Relaxed structures from a DFT study of (CH3)2NNH2 adsorbed on Hf/N-terminated HfN(100)

They can include metastable forms and reference structures, such as a clean host or a free molecule. Learned potentials proposed many of the starting structures, and made any amorphous part.

A slab (C2H8Hf40N42), relaxed in rev-vdW-DF2 with the first 40 atoms held:
92
Lattice="10.1277 0 0 0 10.1277 0 0 0 25" pbc="T T F"
N 0.01 0 6
Hf 5.074 0 6
N 3.048 1.013 6
Hf 8.112 1.013 6
Hf 1.023 2.026 6
N 6.087 2.026 6
Hf 4.061 3.038 6
N 9.125 3.038 6
N 2.035 4.051 6
Hf 7.099 4.051 6
Hf 0.01 5.064 6
N 5.074 5.064 6
Hf 3.048 6.077 6
N 8.112 6.077 6
N 1.023 7.089 6
Hf 6.087 7.089 6
N 4.061 8.102 6
Hf 9.125 8.102 6
Hf 2.035 9.115 6
N 7.099 9.115 6
Hf 0.01 0 8.265
N 5.074 0 8.265
Hf 3.048 1.013 8.265
N 8.112 1.013 8.265
N 1.023 2.026 8.265
Hf 6.087 2.026 8.265
N 4.061 3.038 8.265
Hf 9.125 3.038 8.265
Hf 2.035 4.051 8.265
N 7.099 4.051 8.265
N 0.01 5.064 8.265
Hf 5.074 5.064 8.265
N 3.048 6.077 8.265
Hf 8.112 6.077 8.265
Hf 1.023 7.089 8.265
N 6.087 7.089 8.265
Hf 4.061 8.102 8.265
N 9.125 8.102 8.265
N 2.035 9.115 8.265
Hf 7.099 9.115 8.265
Hf 5.081 0.009 10.54
Hf 8.109 1.022 10.53
Hf 1.016 2.031 10.541
Hf 4.069 3.03 10.539
N 9.125 3.036 10.549
Hf 7.102 4.038 10.526
Hf 0.007 5.051 10.539
Hf 3.042 6.077 10.526
N 8.108 6.072 10.545
Hf 6.082 7.092 10.524
Hf 9.129 8.102 10.524
Hf 2.042 9.116 10.527
N 0.007 0.001 10.559
N 3.048 1.014 10.563
N 6.087 2.025 10.56
N 2.038 4.049 10.56
N 5.077 5.061 10.553
N 1.023 7.087 10.554
N 4.062 8.104 10.556
N 7.104 9.12 10.561
Hf 3.054 1.012 12.725
Hf 2.035 4.049 12.723
Hf 5.063 5.075 12.706
Hf 8.117 6.085 12.694
Hf 1.022 7.086 12.716
Hf 4.063 8.104 12.719
Hf 7.098 9.092 12.721
Hf 0.02 10.112 12.714
N 8.126 0.994 12.788
Hf 6.097 2.046 12.778
Hf 9.111 3.035 12.766
N 7.093 4.069 12.788
N 3.048 6.076 12.847
N 6.086 7.087 12.847
N 9.129 8.096 12.839
N 2.039 9.112 12.847
N 5.08 0.001 12.863
N 1.021 2.018 12.866
N 4.06 3.045 12.863
N 0.003 5.064 12.87
H 7.37 1.067 15.014
N 7.088 2.056 15.122
N 8.346 2.814 15.192
H 7.249 4.604 15.194
H 9.52 1.108 15.613
C 8.04 4.125 15.787
H 8.95 4.742 15.764
H 6.603 2.138 16.033
C 9.322 2.102 16.042
H 0.135 2.672 16.048
H 7.701 4.014 16.836
H 8.946 1.989 17.077

A slab (C2H8Hf40N42), relaxed in rev-vdW-DF2 with the first 40 atoms held:
92
Lattice="10.1277 0 0 0 10.1277 0 0 0 25" pbc="T T F"
N 0.01 0 6
Hf 5.074 0 6
N 3.048 1.013 6
Hf 8.112 1.013 6
Hf 1.023 2.026 6
N 6.087 2.026 6
Hf 4.061 3.038 6
N 9.125 3.038 6
N 2.035 4.051 6
Hf 7.099 4.051 6
Hf 0.01 5.064 6
N 5.074 5.064 6
Hf 3.048 6.077 6
N 8.112 6.077 6
N 1.023 7.089 6
Hf 6.087 7.089 6
N 4.061 8.102 6
Hf 9.125 8.102 6
Hf 2.035 9.115 6
N 7.099 9.115 6
Hf 0.01 0 8.265
N 5.074 0 8.265
Hf 3.048 1.013 8.265
N 8.112 1.013 8.265
N 1.023 2.026 8.265
Hf 6.087 2.026 8.265
N 4.061 3.038 8.265
Hf 9.125 3.038 8.265
Hf 2.035 4.051 8.265
N 7.099 4.051 8.265
N 0.01 5.064 8.265
Hf 5.074 5.064 8.265
N 3.048 6.077 8.265
Hf 8.112 6.077 8.265
Hf 1.023 7.089 8.265
N 6.087 7.089 8.265
Hf 4.061 8.102 8.265
N 9.125 8.102 8.265
N 2.035 9.115 8.265
Hf 7.099 9.115 8.265
Hf 5.069 0.002 10.524
Hf 8.116 1.012 10.524
Hf 1.03 2.026 10.527
Hf 4.068 3.048 10.539
Hf 7.096 4.061 10.529
Hf 0.003 5.07 10.541
Hf 3.056 6.069 10.539
N 8.113 6.074 10.548
Hf 6.09 7.076 10.526
Hf 9.122 8.089 10.539
Hf 2.03 9.115 10.526
N 7.095 9.111 10.545
N 3.049 1.015 10.557
N 6.092 2.03 10.561
N 9.122 3.039 10.559
N 2.035 4.053 10.563
N 5.075 5.063 10.559
N 1.025 7.087 10.56
N 4.064 8.099 10.554
N 0.01 10.125 10.554
Hf 3.05 1.014 12.719
Hf 6.085 2.003 12.722
Hf 9.134 3.023 12.713
Hf 2.042 4.05 12.725
Hf 1.022 7.087 12.723
Hf 4.051 8.113 12.706
Hf 7.104 9.123 12.694
Hf 0.009 10.124 12.716
N 8.116 1.006 12.838
N 1.026 2.022 12.847
N 7.113 4.032 12.788
Hf 5.085 5.084 12.778
Hf 8.098 6.072 12.766
N 6.081 7.107 12.79
N 2.035 9.114 12.847
N 5.074 10.125 12.847
N 4.067 3.039 12.863
N 0.009 5.056 12.866
N 3.047 6.083 12.863
N 9.118 8.102 12.87
H 6.337 4.102 15.031
N 6.068 5.097 15.12
N 7.336 5.841 15.19
H 6.253 7.642 15.219
H 8.487 4.116 15.597
C 7.049 7.151 15.796
H 7.964 7.76 15.761
C 8.305 5.111 16.032
H 5.578 5.199 16.026
H 9.254 5.668 16.036
H 6.727 7.038 16.85
H 7.932 4.997 17.068

A slab (C2H8Hf40N42), relaxed in rev-vdW-DF2 with the first 40 atoms held:
92
Lattice="10.1277 0 0 0 10.1277 0 0 0 25" pbc="T T F"
N 0.01 0 6
Hf 5.074 0 6
N 3.048 1.013 6
Hf 8.112 1.013 6
Hf 1.023 2.026 6
N 6.087 2.026 6
Hf 4.061 3.038 6
N 9.125 3.038 6
N 2.035 4.051 6
Hf 7.099 4.051 6
Hf 0.01 5.064 6
N 5.074 5.064 6
Hf 3.048 6.077 6
N 8.112 6.077 6
N 1.023 7.089 6
Hf 6.087 7.089 6
N 4.061 8.102 6
Hf 9.125 8.102 6
Hf 2.035 9.115 6
N 7.099 9.115 6
Hf 0.01 0 8.265
N 5.074 0 8.265
Hf 3.048 1.013 8.265
N 8.112 1.013 8.265
N 1.023 2.026 8.265
Hf 6.087 2.026 8.265
N 4.061 3.038 8.265
Hf 9.125 3.038 8.265
Hf 2.035 4.051 8.265
N 7.099 4.051 8.265
N 0.01 5.064 8.265
Hf 5.074 5.064 8.265
N 3.048 6.077 8.265
Hf 8.112 6.077 8.265
Hf 1.023 7.089 8.265
N 6.087 7.089 8.265
Hf 4.061 8.102 8.265
N 9.125 8.102 8.265
N 2.035 9.115 8.265
Hf 7.099 9.115 8.265
Hf 8.12 1.028 10.541
Hf 1.008 2.034 10.538
N 6.086 2.025 10.546
Hf 4.062 3.039 10.528
N 9.126 3.038 10.547
Hf 7.115 4.044 10.54
Hf 0.003 5.048 10.539
Hf 3.047 6.079 10.526
N 8.112 6.077 10.549
Hf 6.085 7.087 10.528
Hf 9.125 8.102 10.529
Hf 2.038 9.117 10.526
Hf 5.077 10.126 10.528
N 0.011 -0.001 10.55
N 3.045 1.016 10.555
N 2.036 4.052 10.555
N 5.079 5.061 10.559
N 1.02 7.085 10.556
N 4.062 8.102 10.554
N 7.103 9.119 10.558
Hf 3.053 1.011 12.711
Hf 6.076 2.023 12.702
Hf 2.047 4.053 12.712
Hf 5.071 5.068 12.717
Hf 8.114 6.085 12.705
Hf 1.027 7.092 12.712
Hf 4.062 8.103 12.715
Hf 7.097 9.11 12.715
Hf 0.015 10.12 12.707
N 1.029 2.023 12.845
N 4.061 3.039 12.848
Hf 9.124 3.039 12.798
N 0.014 5.07 12.846
N 3.05 6.078 12.847
N 6.087 7.091 12.848
N 9.127 8.101 12.849
N 2.037 9.115 12.849
N 5.074 10.127 12.848
N 8.113 1.006 12.858
N 7.096 4.055 12.855
H 7.529 1.597 15.278
N 8.961 3.002 15.279
H 6.959 3.136 15.322
H 9.811 1.082 15.52
H 8.314 5.002 15.481
H 0.839 2.439 15.608
H 10.082 4.759 15.591
N 7.653 2.505 15.756
C 9.96 2.107 15.897
C 9.106 4.344 15.876
H 9.843 2.104 16.994
H 9.005 4.288 16.973

A slab (C2H8Hf40N42), relaxed in rev-vdW-DF2 with the first 40 atoms held:
92
Lattice="10.1277 0 0 0 10.1277 0 0 0 25" pbc="T T F"
N 0.01 0 6
Hf 5.074 0 6
N 3.048 1.013 6
Hf 8.112 1.013 6
Hf 1.023 2.026 6
N 6.087 2.026 6
Hf 4.061 3.038 6
N 9.125 3.038 6
N 2.035 4.051 6
Hf 7.099 4.051 6
Hf 0.01 5.064 6
N 5.074 5.064 6
Hf 3.048 6.077 6
N 8.112 6.077 6
N 1.023 7.089 6
Hf 6.087 7.089 6
N 4.061 8.102 6
Hf 9.125 8.102 6
Hf 2.035 9.115 6
N 7.099 9.115 6
Hf 0.01 0 8.265
N 5.074 0 8.265
Hf 3.048 1.013 8.265
N 8.112 1.013 8.265
N 1.023 2.026 8.265
Hf 6.087 2.026 8.265
N 4.061 3.038 8.265
Hf 9.125 3.038 8.265
Hf 2.035 4.051 8.265
N 7.099 4.051 8.265
N 0.01 5.064 8.265
Hf 5.074 5.064 8.265
N 3.048 6.077 8.265
Hf 8.112 6.077 8.265
Hf 1.023 7.089 8.265
N 6.087 7.089 8.265
Hf 4.061 8.102 8.265
N 9.125 8.102 8.265
N 2.035 9.115 8.265
Hf 7.099 9.115 8.265
N 0.009 0.002 10.548
Hf 5.066 0.008 10.539
Hf 8.119 1.007 10.541
Hf 1.026 2.015 10.53
Hf 4.054 3.029 10.54
Hf 7.092 4.05 10.527
Hf 0.006 5.064 10.524
Hf 3.053 6.074 10.524
N 1.027 7.094 10.545
Hf 6.093 7.09 10.526
Hf 9.128 8.115 10.539
Hf 2.032 9.128 10.526
N 3.047 1.013 10.56
N 6.087 2.024 10.563
N 9.128 3.038 10.559
N 2.03 4.046 10.561
N 5.073 5.062 10.556
N 8.112 6.079 10.554
N 4.058 8.105 10.553
N 7.097 9.117 10.56
Hf 6.08 2.026 12.725
Hf 9.115 3.053 12.714
Hf 2.037 4.073 12.722
Hf 5.072 5.062 12.719
Hf 8.113 6.08 12.716
Hf 1.018 7.081 12.694
Hf 4.071 8.091 12.706
Hf 7.1 9.117 12.723
Hf 0.024 0.003 12.766
Hf 3.037 0.993 12.779
N 1.009 2.044 12.789
N 7.096 4.054 12.847
N 0.006 5.07 12.838
N 3.048 6.079 12.846
N 6.087 7.09 12.847
N 2.041 9.097 12.789
N 8.113 1.02 12.866
N 4.055 3.038 12.863
N 9.132 8.102 12.87
N 5.075 10.121 12.864
H 1.762 1.968 15.027
N 2.045 0.977 15.123
N 0.785 0.219 15.19
H 1.892 8.56 15.208
H 9.739 1.925 15.611
H 0.183 8.414 15.749
C 1.09 9.036 15.788
H 8.996 0.36 16.043
H 2.533 0.887 16.031
C 9.936 0.93 16.039
H 1.41 9.147 16.843
H 0.183 1.042 17.075
